Relaxed point defects in InGa2O3N (R3m)

Each is one defect in a periodic cell, named by the atoms that it adds and removes. Nearby atoms may have rearranged, and its site needn't be the most stable one. Unless it was free, the lattice is the bulk crystal's, which may come from another functional.

One O vacancy (Ga18In9N9O26, charge +2), loosely relaxed in r2SCAN:
62
Lattice="-4.9393 -8.5552 0 4.9393 -8.5552 0 1.6464 -4.7529 8.5884" pbc="T T T"
In -0.015 -5.712 0.027
In 0.116 -11.34 0.114
O -0.089 -13.287 0.999
O -1.673 -10.544 0.999
O -3.281 -7.599 1.017
O 3.285 -7.622 1.034
O 1.752 -4.693 0.987
O -0.021 -1.9 1.034
O 1.718 -10.415 1.144
O 0.005 -7.63 1.094
O -1.666 -4.736 1.095
Ga 1.682 -16.143 2.906
Ga 4.935 -10.488 2.92
Ga 3.266 -7.596 2.92
Ga -0.009 -13.316 3.017
Ga 3.295 -13.303 3.039
Ga -1.655 -10.464 3.018
Ga 0.007 -7.608 3.036
Ga 1.662 -4.747 3.021
Ga 1.676 -10.441 3.1
N 0.002 -17.111 3.315
N -1.643 -14.293 3.499
N 1.642 -14.285 3.489
N -3.319 -11.391 3.499
N -0.001 -11.411 3.456
N 3.344 -11.396 3.54
N -1.668 -8.55 3.488
N 1.682 -8.519 3.539
N 0.014 -5.698 3.463
Ga -0.001 -17.109 5.187
Ga -1.634 -14.28 5.524
Ga 1.631 -14.291 5.524
Ga -3.305 -11.383 5.524
Ga -0.004 -11.409 5.515
Ga 3.299 -11.39 5.546
O 1.641 -10.457 5.526
Ga -1.682 -8.551 5.524
Ga 1.663 -8.557 5.546
Ga -0.005 -5.705 5.501
O 0.003 -13.313 5.59
O 3.274 -13.313 5.594
O -1.65 -10.449 5.587
O -0.015 -7.615 5.602
O 1.651 -4.748 5.582
O 1.529 -16.227 5.774
O 4.939 -10.302 5.862
O 3.425 -7.679 5.861
O 1.661 -19.967 7.513
O 3.261 -17.091 7.543
O 1.648 -14.296 7.542
O 4.934 -14.259 7.5
O -1.645 -14.245 7.513
O 0.022 -11.393 7.509
O 3.251 -11.406 7.53
O 1.627 -8.591 7.53
In 0.012 -13.299 8.514
In 3.289 -13.317 8.529
In 4.937 -10.554 8.515
In -1.632 -10.45 8.517
In -0.01 -7.603 8.526
In 3.206 -7.558 8.519
In 1.641 -4.755 8.513

One O vacancy (Ga18In9N9O26, charge +1, atomic moments summing to 0.7 μB), loosely relaxed in r2SCAN:
62
Lattice="-4.9393 -8.5552 0 4.9393 -8.5552 0 1.6464 -4.7529 8.5884" pbc="T T T"
In 0.025 -11.392 0.045
In -0.01 -5.708 0.03
O -3.279 -7.597 1.025
O 3.287 -7.57 1.012
O 0.026 -1.923 1.012
O -0.017 -13.321 1.064
O -1.666 -10.464 1.065
O 1.674 -10.441 1.11
O -0.001 -7.627 1.098
O -1.666 -4.742 1.1
O 1.67 -4.74 1.076
Ga 1.68 -16.145 2.916
Ga 4.949 -10.495 2.901
Ga 3.266 -7.581 2.901
Ga -0.001 -13.317 3.029
Ga 3.294 -13.308 3.042
Ga -1.652 -10.457 3.03
Ga 0.003 -7.607 3.04
Ga 1.652 -4.752 3.043
Ga 1.664 -10.448 3.066
N -0.002 -17.114 3.313
N -1.642 -14.289 3.517
N 1.645 -14.288 3.507
N -3.315 -11.391 3.517
N -0.002 -11.411 3.478
N 3.339 -11.394 3.517
N -1.668 -8.545 3.507
N 1.682 -8.525 3.516
N 0.004 -5.704 3.488
Ga -0.007 -17.113 5.2
Ga -1.636 -14.277 5.531
Ga 1.632 -14.288 5.532
Ga -3.304 -11.387 5.531
Ga -0.001 -11.407 5.52
Ga 3.299 -11.389 5.536
O 1.644 -10.456 5.518
Ga -1.679 -8.552 5.533
Ga 1.663 -8.557 5.537
Ga -0.007 -5.707 5.515
O 0.003 -13.31 5.598
O 3.276 -13.307 5.589
O -1.647 -10.45 5.596
O -0.009 -7.616 5.595
O 1.646 -4.752 5.588
O 1.535 -16.223 5.749
O 4.935 -10.325 5.813
O 3.403 -7.672 5.813
O 1.659 -19.964 7.509
O 3.273 -17.094 7.532
O 1.652 -14.284 7.532
O 4.931 -14.261 7.51
O -1.644 -14.246 7.51
O 0.023 -11.393 7.513
O 3.25 -11.404 7.519
O 1.627 -8.594 7.52
In 0.01 -13.302 8.523
In 3.29 -13.308 8.54
In -1.637 -10.45 8.525
In 4.932 -10.432 8.468
In -0.002 -7.607 8.538
In 3.309 -7.623 8.47
In 1.644 -4.753 8.52

One N vacancy (Ga18In9N8O27, charge +3), loosely relaxed in r2SCAN:
62
Lattice="-4.9393 -8.5552 0 4.9393 -8.5552 0 1.6464 -4.7529 8.5884" pbc="T T T"
In -1.637 -14.281 0.137
In -3.308 -11.387 0.136
In 0.02 -11.395 0.114
O 0.023 -7.607 1.012
O -1.637 -4.732 1.012
O 0.044 -13.331 1.112
O -1.644 -10.407 1.112
O 1.691 -10.431 1.07
O -3.308 -7.615 1.096
O 1.606 -4.776 1.12
O 3.334 -7.652 1.192
O -0.02 -1.841 1.19
Ga 1.996 -15.96 2.929
Ga 3.3 -13.312 2.937
Ga 0.002 -7.598 2.937
Ga 0.015 -13.283 3.029
Ga 4.927 -10.831 3.022
Ga -1.615 -10.458 3.03
Ga 1.639 -10.463 2.977
Ga 2.963 -7.432 3.024
Ga 1.621 -4.769 3.044
N -1.644 -14.205 3.496
N 1.666 -14.207 3.49
N 3.234 -11.454 3.512
N -3.243 -11.435 3.497
N 0.017 -11.399 3.491
N -1.589 -8.567 3.49
N 1.576 -8.586 3.513
N -0.023 -5.718 3.49
O 1.51 -16.239 5.299
O 4.933 -10.316 5.29
O 3.41 -7.68 5.287
Ga -1.637 -14.26 5.529
Ga 1.637 -14.272 5.514
Ga -3.29 -11.396 5.53
Ga 0.002 -11.405 5.509
Ga 3.28 -11.408 5.532
Ga -1.664 -8.556 5.514
Ga 1.636 -8.565 5.532
Ga -0.017 -5.712 5.522
O 0 -13.313 5.588
O -1.652 -10.452 5.585
O 1.642 -4.753 5.574
O 3.28 -13.31 5.67
O 1.648 -10.454 5.672
O -0.01 -7.611 5.671
Ga -0.007 -17.114 5.89
O 1.572 -19.934 7.502
O 3.196 -17.069 7.482
O 1.634 -14.363 7.481
O -1.66 -14.336 7.502
O 4.97 -14.239 7.528
O -0.026 -11.421 7.508
O 3.4 -11.365 7.511
O 1.736 -8.482 7.51
O -0.009 -17.115 7.696
In 0.012 -13.329 8.478
In 3.295 -13.319 8.467
In -1.659 -10.436 8.481
In 1.661 -10.447 8.462
In -0.009 -7.597 8.466
In 1.652 -4.749 8.521

One N vacancy (Ga18In9N8O27, charge +1), loosely relaxed in r2SCAN:
62
Lattice="-4.9393 -8.5552 0 4.9393 -8.5552 0 1.6464 -4.7529 8.5884" pbc="T T T"
In -1.643 -14.292 0.133
In -3.318 -11.389 0.134
In 0.025 -11.393 0.101
O -3.304 -7.617 1.03
O 0.014 -7.605 1.025
O -1.637 -4.74 1.026
O 0.041 -13.324 1.109
O -1.638 -10.413 1.109
O 1.684 -10.437 1.072
O 3.317 -7.655 1.104
O 1.609 -4.776 1.112
O -0.031 -1.859 1.097
Ga 1.621 -16.176 2.988
Ga 0.012 -13.311 3.04
Ga 3.302 -13.31 2.966
Ga 1.657 -10.451 2.999
Ga -1.642 -10.443 3.041
Ga 4.927 -10.408 3.045
Ga 0.001 -7.599 2.966
Ga 1.63 -4.762 3.043
Ga 3.32 -7.637 3.052
N -1.641 -14.265 3.482
N 1.654 -14.27 3.483
N -3.297 -11.398 3.481
N 0.011 -11.402 3.487
N 3.288 -11.407 3.491
N 1.638 -8.561 3.492
N -1.651 -8.541 3.485
N -0.013 -5.712 3.492
O 1.54 -16.22 5.437
O 4.934 -10.333 5.4
O 3.401 -7.674 5.379
Ga -1.638 -14.269 5.495
Ga 1.64 -14.273 5.5
Ga -3.299 -11.392 5.497
Ga 0.002 -11.405 5.501
Ga 3.29 -11.401 5.503
Ga -1.663 -8.553 5.499
Ga 1.647 -8.561 5.5
Ga -0.017 -5.711 5.499
O 0.001 -13.31 5.6
O 3.275 -13.302 5.623
O -1.65 -10.454 5.598
O 1.647 -10.455 5.647
O -0.006 -7.619 5.627
O 1.647 -4.75 5.582
Ga -0.002 -17.113 5.893
O 1.581 -19.922 7.489
O 3.229 -17.079 7.495
O -1.645 -14.34 7.483
O 1.643 -14.33 7.495
O 4.942 -14.254 7.493
O -0.009 -11.411 7.499
O 3.373 -11.37 7.5
O 1.722 -8.504 7.496
O -0.01 -17.115 7.714
In 0.003 -13.318 8.504
In 3.298 -13.308 8.504
In -1.652 -10.451 8.508
In 1.659 -10.449 8.484
In 0.004 -7.601 8.497
In 1.651 -4.752 8.488

One N vacancy (Ga18In9N8O27, charge +2, atomic moments summing to 0.5 μB), loosely relaxed in r2SCAN:
62
Lattice="-4.9393 -8.5552 0 4.9393 -8.5552 0 1.6464 -4.7529 8.5884" pbc="T T T"
In -1.64 -14.285 0.135
In -3.313 -11.389 0.135
In 0.022 -11.394 0.114
O 0.021 -7.606 1.012
O -1.636 -4.734 1.013
O 0.042 -13.329 1.113
O -1.643 -10.41 1.113
O 1.69 -10.432 1.067
O 3.316 -7.651 1.145
O -3.299 -7.611 1.064
O 1.608 -4.776 1.118
O -0.028 -1.86 1.14
Ga 3.301 -13.313 2.942
Ga -0.001 -7.597 2.941
Ga 1.805 -16.07 2.973
Ga 0.016 -13.298 3.038
Ga 4.927 -10.627 3.039
Ga 1.649 -10.457 2.983
Ga -1.628 -10.449 3.039
Ga 3.133 -7.53 3.042
Ga 1.623 -4.766 3.046
N -1.644 -14.232 3.49
N 1.666 -14.233 3.488
N -3.268 -11.42 3.491
N 0.015 -11.4 3.486
N 3.258 -11.437 3.502
N -1.613 -8.553 3.49
N 1.601 -8.572 3.503
N -0.021 -5.717 3.491
O 4.934 -10.326 5.342
O 3.403 -7.675 5.332
O 1.526 -16.228 5.361
Ga -1.638 -14.262 5.517
Ga 1.639 -14.27 5.508
Ga -3.293 -11.396 5.518
Ga 0.003 -11.404 5.502
Ga 3.283 -11.407 5.518
Ga -1.661 -8.554 5.507
Ga 1.64 -8.564 5.516
Ga -0.017 -5.711 5.51
O 0 -13.311 5.589
O -1.65 -10.453 5.588
O 1.644 -4.752 5.569
O 3.278 -13.307 5.67
O 1.648 -10.455 5.663
O -0.008 -7.614 5.669
Ga -0.005 -17.112 5.886
O 1.577 -19.932 7.497
O 3.206 -17.076 7.488
O 1.633 -14.351 7.488
O -1.655 -14.335 7.494
O 4.966 -14.242 7.513
O -0.018 -11.417 7.5
O 3.389 -11.361 7.503
O 1.735 -8.494 7.5
O -0.008 -17.114 7.701
In 0.005 -13.322 8.492
In 3.298 -13.312 8.47
In -1.655 -10.445 8.493
In 1.661 -10.447 8.469
In -0.001 -7.599 8.468
In 1.652 -4.75 8.525

One Ga vacancy (Ga17In9N9O27, charge -3), relaxed in r2SCAN:
62
Lattice="-4.9393 -8.5552 0 4.9393 -8.5552 0 1.6464 -4.7529 8.5884" pbc="T T T"
In 0.003 -17.109 0.462
O -0.001 -7.612 1.046
O -1.651 -4.752 1.045
O 0.057 -13.322 1.074
O 1.63 -10.469 1.051
O -1.629 -10.401 1.074
O -3.119 -7.506 1.098
O 3.131 -7.501 1.105
O 1.603 -4.781 1.109
O 0.007 -2.095 1.104
N 0.009 -17.111 2.888
Ga 0.007 -13.309 2.98
Ga 3.294 -13.307 2.98
Ga -1.641 -10.455 2.981
Ga 1.641 -10.465 2.99
Ga 0.005 -7.611 2.979
Ga 1.658 -4.751 3.045
Ga 1.646 -16.164 3.179
Ga 4.957 -10.451 3.183
Ga 3.312 -7.597 3.188
N -1.617 -14.21 3.487
N 1.647 -14.206 3.482
N -3.235 -11.412 3.485
N -0.006 -11.414 3.481
N 3.26 -11.427 3.461
N -1.597 -8.586 3.481
N 1.617 -8.581 3.459
N -0.011 -5.715 3.491
O 1.706 -16.126 5.392
O 4.942 -10.546 5.403
O 3.214 -7.557 5.396
Ga 1.643 -14.292 5.505
Ga -0.007 -11.411 5.491
Ga 3.315 -11.394 5.498
O 1.637 -10.463 5.543
Ga -1.677 -8.543 5.505
Ga 1.669 -8.546 5.497
O 1.636 -4.758 5.522
Ga -1.663 -14.287 5.563
O 3.299 -13.318 5.643
Ga -3.326 -11.407 5.562
O -0.005 -7.595 5.644
Ga 0.007 -5.701 5.565
O -0.012 -13.313 5.668
O -1.658 -10.464 5.663
O 3.285 -17.099 7.511
O 1.655 -14.273 7.512
O 0.04 -11.383 7.485
O 3.267 -11.386 7.482
O 1.655 -8.589 7.482
O 1.631 -20.044 7.583
O -1.726 -14.233 7.583
O 5.01 -14.218 7.594
O -0.014 -17.118 7.665
In 1.618 -16.177 8.528
In -0.014 -13.302 8.49
In 3.308 -13.298 8.518
In -1.648 -10.473 8.494
In 4.931 -10.445 8.529
In 0.017 -7.6 8.515
In 3.3 -7.619 8.534
In 1.657 -10.452 8.566

One Ga vacancy (Ga17In9N9O27, charge -2, atomic moments summing to 0.7 μB), loosely relaxed in r2SCAN:
62
Lattice="-4.9393 -8.5552 0 4.9393 -8.5552 0 1.6464 -4.7529 8.5884" pbc="T T T"
In 0.001 -17.111 0.088
O 1.628 -10.469 1.05
O 0.052 -13.316 1.078
O -1.626 -10.409 1.079
O -3.26 -7.587 1.113
O -0.001 -7.598 1.051
O 3.267 -7.587 1.126
O -1.64 -4.759 1.051
O 1.589 -4.788 1.114
O 0.002 -1.936 1.126
Ga 0.013 -13.3 2.99
Ga 3.293 -13.308 2.985
Ga -1.63 -10.455 2.991
Ga 1.639 -10.467 2.984
Ga 0.005 -7.612 2.985
Ga 1.652 -4.755 3.044
N 0.01 -17.11 3.19
Ga 1.696 -16.135 3.183
Ga 4.948 -10.506 3.183
Ga 3.258 -7.579 3.186
N -1.623 -14.208 3.465
N 1.652 -14.207 3.475
N -3.235 -11.42 3.464
N 0.003 -11.409 3.486
N 3.251 -11.433 3.46
N -1.594 -8.582 3.475
N 1.607 -8.588 3.46
N -0.011 -5.715 3.489
O 1.698 -16.13 5.381
O 4.937 -10.52 5.363
O 3.234 -7.573 5.36
Ga -1.647 -14.289 5.524
Ga 1.642 -14.283 5.514
Ga -3.321 -11.391 5.524
Ga -0.006 -11.41 5.499
Ga 3.314 -11.389 5.513
Ga -1.67 -8.547 5.514
Ga 1.673 -8.548 5.512
Ga -0.004 -5.706 5.524
O 1.64 -4.756 5.54
O -0.007 -13.307 5.643
O 3.295 -13.307 5.637
O -1.65 -10.463 5.64
O 1.639 -10.461 5.615
O 0.002 -7.604 5.636
O 1.624 -19.996 7.537
O 3.293 -17.104 7.516
O -1.687 -14.263 7.536
O 1.653 -14.262 7.516
O 4.969 -14.242 7.547
O 0.003 -11.405 7.517
O 3.309 -11.405 7.519
O 1.658 -8.543 7.519
O -0.03 -17.127 7.67
In 1.615 -16.179 8.496
In -0.011 -13.308 8.528
In 3.303 -13.304 8.549
In -1.65 -10.467 8.53
In 1.655 -10.452 8.523
In 0.01 -7.6 8.547
In -0.006 -18.995 8.579
In -1.635 -16.174 8.58

One In vacancy (Ga18In8N9O27, charge -3), loosely relaxed in r2SCAN:
62
Lattice="-4.9393 -8.5552 0 4.9393 -8.5552 0 1.6464 -4.7529 8.5884" pbc="T T T"
In 0.002 -5.702 0.002
O 0.004 -13.28 1.103
O -1.621 -10.468 1.102
O 1.62 -10.473 1.08
O -0.003 -7.621 1.07
O -3.104 -7.493 1.126
O 3.099 -7.491 1.146
O -1.662 -4.749 1.071
O 1.656 -4.748 1.098
O 0.002 -2.124 1.148
Ga 1.65 -16.16 2.958
Ga 0 -13.313 3.031
Ga 3.287 -13.313 3.001
Ga -1.649 -10.458 3.03
Ga 1.646 -10.461 2.996
Ga 4.947 -10.462 2.99
Ga -0.003 -7.614 3.001
Ga 3.295 -7.602 2.986
Ga 1.655 -4.752 3.052
N 0.013 -17.105 3.494
N -1.633 -14.26 3.53
N 1.646 -14.267 3.513
N -3.282 -11.401 3.53
N 0.006 -11.405 3.486
N 3.281 -11.412 3.488
N -1.653 -8.555 3.512
N 1.641 -8.57 3.488
N -0.009 -5.714 3.493
Ga -0.012 -17.117 5.518
Ga 1.644 -14.256 5.534
O 3.272 -13.292 5.548
Ga 0.008 -11.401 5.513
Ga 3.279 -11.406 5.505
O 4.903 -10.453 5.542
Ga -1.647 -8.557 5.534
Ga 1.641 -8.569 5.505
O 0.003 -7.63 5.543
O 3.276 -7.637 5.547
O 1.635 -4.758 5.524
Ga -1.648 -14.263 5.571
O 0.018 -13.284 5.554
Ga -3.298 -11.405 5.571
O 1.642 -10.459 5.563
O -1.618 -10.45 5.554
Ga -0.007 -5.708 5.566
O 1.64 -16.162 5.654
O 1.638 -19.794 7.447
O -1.505 -14.348 7.447
O 4.796 -14.344 7.448
O -0.029 -17.127 7.525
O 3.314 -17.122 7.525
O 1.644 -14.233 7.525
O 0.028 -11.389 7.492
O 3.263 -11.39 7.49
O 1.643 -8.59 7.491
In 1.641 -16.163 8.521
In -0.073 -13.306 8.548
In -1.682 -10.519 8.546
In 3.368 -13.302 8.553
In 4.968 -10.517 8.565
In 0.043 -7.544 8.557
In 3.253 -7.549 8.564

One In vacancy (Ga18In8N9O27, charge -2, atomic moments summing to 0.8 μB), loosely relaxed in r2SCAN:
62
Lattice="-4.9393 -8.5552 0 4.9393 -8.5552 0 1.6464 -4.7529 8.5884" pbc="T T T"
In 0 -5.706 0.006
O -0.001 -13.285 1.105
O -1.628 -10.469 1.105
O 1.617 -10.475 1.078
O -0.007 -7.622 1.072
O -3.102 -7.493 1.13
O -1.663 -4.753 1.072
O 1.653 -4.752 1.099
O 3.077 -7.496 1.159
O -0.011 -2.14 1.159
Ga 1.665 -16.153 2.96
Ga 0 -13.31 3.026
Ga 3.292 -13.323 2.99
Ga -1.646 -10.46 3.026
Ga 1.643 -10.467 2.978
Ga 4.969 -10.463 2.997
Ga -0.009 -7.61 2.99
Ga 3.311 -7.585 2.993
Ga 1.651 -4.756 3.04
N 0.012 -17.107 3.492
N -1.638 -14.253 3.536
N 1.64 -14.265 3.513
N -3.279 -11.409 3.534
N 0.007 -11.406 3.493
N 3.277 -11.413 3.479
N -1.653 -8.561 3.513
N 1.64 -8.574 3.478
N -0.009 -5.716 3.5
Ga -0.003 -17.111 5.536
Ga 1.643 -14.249 5.542
O 3.273 -13.276 5.528
Ga 0.013 -11.395 5.523
Ga 3.292 -11.396 5.525
O 4.909 -10.446 5.533
Ga -1.644 -8.556 5.542
Ga 1.655 -8.559 5.531
O 0.017 -7.637 5.528
O 3.284 -7.633 5.538
O 1.634 -4.756 5.549
O 1.644 -16.157 5.635
Ga -1.648 -14.255 5.579
O 0.016 -13.276 5.554
Ga -3.293 -11.406 5.583
O -1.616 -10.449 5.551
O 1.655 -10.447 5.551
Ga -0.006 -5.705 5.569
O -1.494 -14.366 7.45
O 4.764 -14.365 7.437
O 1.631 -19.777 7.451
O -0.031 -17.128 7.524
O 3.308 -17.122 7.52
O 1.642 -14.237 7.519
O 0.028 -11.388 7.49
O 3.263 -11.392 7.492
O 1.644 -8.589 7.496
In 1.635 -16.166 8.512
In -0.064 -13.311 8.541
In 3.352 -13.308 8.542
In -1.683 -10.509 8.54
In 0.029 -7.558 8.546
In 4.96 -10.511 8.567
In 3.258 -7.564 8.569

One interstitial O atom (Ga18In9N9O28, charge -2), loosely relaxed in r2SCAN:
64
Lattice="-4.9393 -8.5552 0 4.9393 -8.5552 0 1.6464 -4.7529 8.5884" pbc="T T T"
In -0.001 -5.703 0.03
In 1.65 -14.28 0.072
In -1.664 -8.541 0.072
O 1.644 -10.457 0.978
O 3.281 -7.581 1.033
O 0.014 -1.924 1.033
O -0.015 -13.305 1.122
O -1.651 -10.472 1.12
O -3.305 -7.612 1.143
O 0.022 -7.602 1.111
O -1.633 -4.736 1.112
O 1.657 -4.747 1.142
Ga 1.644 -10.459 2.91
Ga 4.936 -10.468 2.935
Ga 3.283 -7.604 2.935
Ga 0.014 -13.311 3.076
Ga 3.3 -13.285 3.073
Ga -1.641 -10.446 3.074
Ga 0.025 -7.613 3.072
Ga 1.64 -4.759 3.083
Ga 1.62 -16.176 3.162
N -0.072 -17.154 3.391
N 3.287 -11.348 3.402
N 1.696 -8.593 3.403
N -1.643 -14.281 3.507
N 1.666 -14.254 3.507
N -3.308 -11.396 3.506
N 0.022 -11.395 3.487
N -1.632 -8.544 3.506
N -0.008 -5.71 3.521
Ga -0.113 -17.175 5.448
O 1.407 -16.293 5.399
Ga 3.284 -11.282 5.446
Ga 1.749 -8.623 5.445
Ga -1.645 -14.245 5.541
O 0.012 -13.308 5.548
O 3.29 -13.035 5.512
Ga -3.28 -11.41 5.541
Ga -0.012 -11.411 5.544
O -1.642 -10.441 5.55
O 0.235 -7.74 5.512
Ga 1.759 -14.31 5.562
O 1.633 -10.462 5.614
O 4.937 -10.459 5.633
Ga -1.635 -8.429 5.561
O 3.288 -7.605 5.633
Ga -0.12 -5.772 5.562
O 1.636 -4.756 5.579
O 3.276 -15.218 6.135
O 1.663 -19.951 7.536
O -1.629 -14.249 7.536
O 3.275 -17.248 7.574
O -0.01 -17.116 7.55
O 1.517 -14.203 7.573
O 5.04 -14.199 7.563
O -0.011 -11.413 7.555
O 3.278 -11.348 7.56
O 1.688 -8.596 7.56
In 3.281 -13.306 8.428
In -0.004 -7.615 8.429
In 1.65 -16.157 8.496
In -0.002 -18.997 8.571
In -1.636 -16.168 8.57
In -3.267 -13.292 8.587

One interstitial O atom (Ga18In9N9O28, charge -1, atomic moments summing to 0.9 μB), loosely relaxed in r2SCAN:
64
Lattice="-4.9393 -8.5552 0 4.9393 -8.5552 0 1.6464 -4.7529 8.5884" pbc="T T T"
In -0.002 -5.704 0.002
In 1.645 -14.291 0.059
In -1.679 -8.538 0.06
O 1.642 -10.459 1.002
O 3.294 -7.609 1.05
O -0.003 -1.898 1.05
O -0.017 -13.298 1.106
O -1.648 -10.476 1.106
O -3.315 -7.617 1.135
O 0.02 -7.596 1.106
O -1.629 -4.739 1.106
O 1.66 -4.747 1.117
Ga 1.651 -10.455 2.935
Ga 4.949 -10.46 2.967
Ga 3.297 -7.599 2.967
Ga 1.657 -16.156 3.114
Ga 0.006 -13.3 3.052
Ga 3.306 -13.273 3.055
Ga -1.634 -10.457 3.053
Ga 0.038 -7.612 3.051
Ga 1.64 -4.76 3.054
N 3.296 -11.345 3.438
N 1.7 -8.584 3.437
N -0.027 -17.129 3.452
N -1.646 -14.272 3.501
N 1.666 -14.234 3.496
N -3.301 -11.404 3.501
N 0.027 -11.393 3.49
N -1.612 -8.553 3.497
N -0.007 -5.71 3.51
O 1.464 -16.269 5.356
Ga -0.09 -17.163 5.526
Ga -1.656 -14.248 5.531
Ga 1.711 -14.219 5.529
O -0.004 -13.3 5.548
O 3.317 -13.08 5.525
Ga -3.287 -11.42 5.532
Ga -0.003 -11.406 5.539
Ga 3.294 -11.301 5.485
O -1.643 -10.458 5.549
Ga 1.736 -8.605 5.479
Ga -1.581 -8.512 5.534
O 0.207 -7.697 5.54
Ga -0.097 -5.76 5.529
O 1.639 -10.458 5.639
O 4.947 -10.458 5.635
O 3.295 -7.599 5.632
O 1.622 -4.766 5.598
O 3.141 -15.285 6.137
O 1.656 -19.962 7.532
O 0.007 -17.105 7.53
O -1.644 -14.252 7.531
O 4.956 -14.246 7.523
O -0.014 -11.413 7.548
O 3.287 -17.256 7.563
O 1.511 -14.185 7.564
O 3.293 -11.361 7.555
O 1.688 -8.578 7.556
In 1.661 -16.149 8.502
In 3.264 -13.3 8.484
In -0.005 -7.632 8.481
In 1.647 -4.753 8.539
In 0.006 -19.003 8.575
In -1.637 -16.16 8.576

One interstitial N atom (Ga18In9N10O27, charge +1, atomic moments summing to 1.5 μB), loosely relaxed in r2SCAN:
64
Lattice="-4.9393 -8.5552 0 4.9393 -8.5552 0 1.6464 -4.7529 8.5884" pbc="T T T"
In -1.631 -8.51 0.03
In 3.305 -11.373 0.101
O 3.289 -7.601 1.031
O -3.382 -7.539 0.981
O 0.117 -7.528 0.994
O 1.642 -4.688 1.037
O 0.009 -13.279 1.083
O -1.661 -10.448 1.083
O 1.623 -10.387 1.078
O -1.639 -4.771 1.055
O 0.048 -1.857 1.076
Ga 1.433 -15.923 2.855
Ga -1.657 -10.764 2.933
Ga 3.302 -7.586 2.949
Ga 0.232 -7.392 2.889
Ga 0.002 -13.278 3.024
Ga 3.301 -13.255 2.971
Ga 1.645 -10.407 2.996
Ga 4.966 -10.409 3.024
N -1.626 -8.025 2.968
Ga 1.649 -4.731 2.964
N 3.294 -11.359 3.444
N 0.009 -17.041 3.461
N -1.655 -14.242 3.46
N 1.652 -14.155 3.494
N -3.311 -11.45 3.514
N 0.029 -11.4 3.504
N 1.672 -8.509 3.471
N 0.021 -5.598 3.481
N -1.771 -9.017 3.747
O -0.081 -7.615 5.421
Ga 0.021 -17.06 5.496
O 1.694 -16.134 5.55
Ga -1.646 -14.241 5.504
Ga 1.655 -14.227 5.521
O -0.004 -13.298 5.533
Ga -3.31 -11.408 5.527
Ga 0.011 -11.402 5.534
Ga 3.302 -11.358 5.474
O 4.95 -10.401 5.472
Ga 1.619 -8.512 5.489
Ga -0.016 -5.699 5.496
O 3.296 -13.268 5.628
O 1.639 -10.415 5.575
O 3.289 -7.585 5.634
Ga -1.662 -8.59 5.727
O 1.639 -4.761 5.67
O -1.646 -10.497 5.804
O 1.566 -19.924 7.5
O 0.038 -17.086 7.493
O 4.926 -14.325 7.486
O -1.595 -14.209 7.513
O 1.612 -14.243 7.512
O 0.047 -11.423 7.524
O 3.333 -11.333 7.457
O 1.579 -8.485 7.48
O 3.316 -17.04 7.605
In 3.31 -13.275 8.425
In -1.655 -10.444 8.447
In 3.289 -7.569 8.441
In 1.626 -4.745 8.439
In 1.666 -10.403 8.459
In -0.001 -18.974 8.579
In 1.642 -16.121 8.574

One interstitial N atom (Ga18In9N10O27, charge +3), loosely relaxed in r2SCAN:
64
Lattice="-4.9393 -8.5552 0 4.9393 -8.5552 0 1.6464 -4.7529 8.5884" pbc="T T T"
In -1.635 -14.276 0.099
In -3.301 -11.398 0.106
In 0.039 -11.393 0.189
O -3.261 -7.593 1.039
O 0.026 -7.625 1.04
O -1.642 -4.747 1.038
O 0.059 -13.367 1.129
O -1.658 -10.394 1.128
O 1.72 -10.419 1.088
O 3.272 -7.643 1.087
O -0.024 -1.9 1.111
O 1.622 -4.779 1.161
Ga 2.092 -15.888 2.844
Ga 4.919 -10.95 2.915
Ga 2.818 -7.36 2.861
Ga 0.043 -13.304 3.043
Ga 3.307 -13.311 2.961
Ga -1.622 -10.452 3.035
Ga 1.658 -10.478 3.01
Ga -0.003 -7.619 2.961
Ga 1.642 -4.758 3.088
N 0.164 -16.535 3.251
N 4.527 -8.95 3.269
N -1.632 -14.234 3.508
N 1.712 -14.193 3.519
N 3.254 -11.49 3.53
N -3.257 -11.421 3.513
N 0.009 -11.409 3.475
N -1.604 -8.557 3.509
N 1.589 -8.58 3.526
N -0.011 -5.729 3.503
O 1.521 -16.234 5.429
Ga 1.647 -14.289 5.534
Ga -3.301 -11.387 5.546
Ga 0.011 -11.406 5.503
Ga 3.296 -11.406 5.549
O 4.935 -10.336 5.46
Ga -1.678 -8.547 5.539
O 3.381 -7.669 5.488
Ga -0.009 -5.723 5.529
Ga -1.632 -14.289 5.55
O 0.004 -13.323 5.57
O 1.658 -10.453 5.577
O -1.65 -10.449 5.585
Ga 1.66 -8.562 5.564
O 1.653 -4.755 5.551
O 3.289 -13.316 5.737
O -0.006 -7.628 5.682
Ga -0.008 -17.11 5.982
O 1.595 -19.949 7.51
O 3.197 -17.071 7.51
O 1.626 -14.374 7.506
O -1.652 -14.316 7.518
O 4.993 -14.257 7.517
O 0.012 -11.412 7.492
O 3.354 -11.344 7.521
O 1.723 -8.539 7.536
O 0.023 -17.103 7.781
In 3.29 -13.326 8.402
In -0.009 -7.615 8.45
In -3.279 -13.31 8.499
In 0.024 -13.329 8.467
In 1.662 -10.457 8.536
In -1.644 -10.437 8.456
